Relaxed surfaces of Fe2O3 (Imm2)

Miller indices refer to the conventional cell with roughly a = 3.1 Å, b = 10.0 Å, c = 5.0 Å. A slab's termination, or an adsorbate's site, needn't be the most stable one. Unless it was free, the lattice is the bulk crystal's, which may come from another functional.

A (100) slab (14 Fe and 21 O atoms), relaxed in r2SCAN:
35
Lattice="5.0366 0 0 0 9.9417 0 0 0 23.6409" pbc="T T F"
O 4.727 5.336 6.597
Fe 5.002 7.039 6.877
O 1.589 7.701 6.976
O 1.614 3.093 7.476
Fe 0.166 4.062 7.752
O 2.584 0.261 8.335
Fe 2.462 8.449 8.382
O 4.127 7.564 8.477
Fe 2.496 2.014 8.601
O 4.164 2.795 8.82
O 0.379 5.01 9.582
Fe 0.08 6.803 9.901
O 1.638 7.794 10.028
Fe 0.071 3.303 10.346
O 1.658 2.37 10.368
O 4.152 7.101 11.512
Fe 2.634 8.242 11.583
O 3.033 0.026 11.72
Fe 2.631 1.752 11.855
O 4.148 2.894 11.926
Fe 0.075 6.691 13.091
O 1.662 7.622 13.07
O 1.634 2.198 13.41
Fe 0.076 3.191 13.536
O 0.379 4.984 13.855
O 4.17 7.201 14.618
Fe 2.5 7.979 14.837
O 4.123 2.432 14.961
Fe 2.459 1.545 15.056
O 2.585 9.732 15.104
Fe 0.17 5.931 15.685
O 1.619 6.898 15.961
O 1.586 2.292 16.462
Fe 5 2.956 16.561
O 4.728 4.659 16.841

A (011) slab (16 Fe and 24 O atoms), relaxed in r2SCAN with the first 20 atoms held:
40
Lattice="3.167 0 0 0 11.1447 0 0 0 30.2513" pbc="T T F"
O 0 5.013 11.563
O 1.583 10.585 11.563
Fe 1.583 4.957 12.629
Fe 0 10.529 12.629
O 0 0.973 13.61
O 1.583 6.545 13.61
O 1.583 3.557 13.699
O 0 9.129 13.699
Fe 1.583 1.866 14.195
Fe 0 7.438 14.195
O 1.583 1.717 16.056
O 0 7.289 16.056
Fe 0 1.661 17.122
Fe 1.583 7.233 17.122
O 0 3.249 18.103
O 1.583 8.822 18.103
O 0 0.26 18.192
O 1.583 5.833 18.192
Fe 1.583 4.142 18.688
Fe 0 9.714 18.688
O 0 2.724 7.353
O 1.583 8.296 7.353
Fe 1.583 2.653 8.158
Fe 0 8.226 8.158
O 1.583 4.275 9.134
O 0 9.848 9.134
O 1.583 1.316 9.271
O 0 6.889 9.271
Fe 0 5.163 9.699
Fe 1.583 10.735 9.699
O 1.988 4.069 20.526
O 2.762 9.642 20.526
Fe 0.431 4.078 21.615
Fe 1.153 9.651 21.615
O 0.944 0.056 22.571
Fe 2.376 1.292 22.608
O 0.638 2.532 22.576
O 0.64 5.628 22.571
Fe 2.374 6.865 22.608
O 0.945 8.104 22.576

A (110) slab (8 Fe and 12 O atoms), relaxed in r2SCAN with the first 10 atoms held:
20
Lattice="5.0366 0 0 -2.5183 5.2169 0 0 0 24.8355" pbc="T T F"
O 1.586 2.158 10.088
Fe -0.006 3.085 10.383
O 0.315 4.736 10.909
Fe 2.512 1.17 11.435
O -0.932 2.098 11.73
O 1.586 1.196 13.105
Fe -0.006 2.124 13.401
O 0.315 3.775 13.927
Fe 2.512 0.209 14.452
O 4.104 1.137 14.748
O 1.603 3.708 7.408
O 2.311 0.844 7.499
Fe -0.014 4.342 7.641
Fe 2.398 2.402 8.351
O -0.947 3.113 8.733
O 1.571 0.181 16.102
Fe -0.12 0.893 16.485
Fe -0.014 4.171 17.195
O -0.206 2.451 17.337
O 1.603 4.805 17.428
